Relaxed structures from a DFT study of gaseous IrMe(CO); name: carbonyl(methyl)iridium

They can include metastable forms and fragments. An ion may have rearranged or come apart. Learned potentials proposed many of the starting structures.

The neutral form of IrMe(CO) (2 C, 3 H, 1 Ir and 1 O atoms, singlet), relaxed in ωB97X-D3(BJ):
7
pbc="F F F"
Ir -0.853 -0.698 -0.837
C -0.481 0.436 0.751
H 0.155 -0.052 1.494
H -1.489 0.573 1.188
H -0.076 1.42 0.499
C 0.819 -0.817 -1.389
O 1.925 -0.863 -1.705

The cation of IrMe(CO) (2 C, 3 H, 1 Ir and 1 O atoms, charge +1, doublet), relaxed in ωB97X-D3(BJ):
7
pbc="F F F"
Ir -0.959 -0.767 -0.682
C -0.412 0.5 0.779
H 0.314 0.054 1.459
H -1.378 0.646 1.293
H -0.048 1.448 0.381
C 0.719 -0.909 -1.405
O 1.763 -0.972 -1.824

The anion of IrMe(CO) (2 C, 3 H, 1 Ir and 1 O atoms, charge -1, doublet), relaxed in ωB97X-D3(BJ):
7
pbc="F F F"
Ir 0.327 -0.309 -0.557
C -0.649 0.663 1.085
H -0.326 0.257 2.056
H -1.744 0.549 1.045
H -0.446 1.745 1.113
C 1.153 -1.169 -1.933
O 1.685 -1.736 -2.81
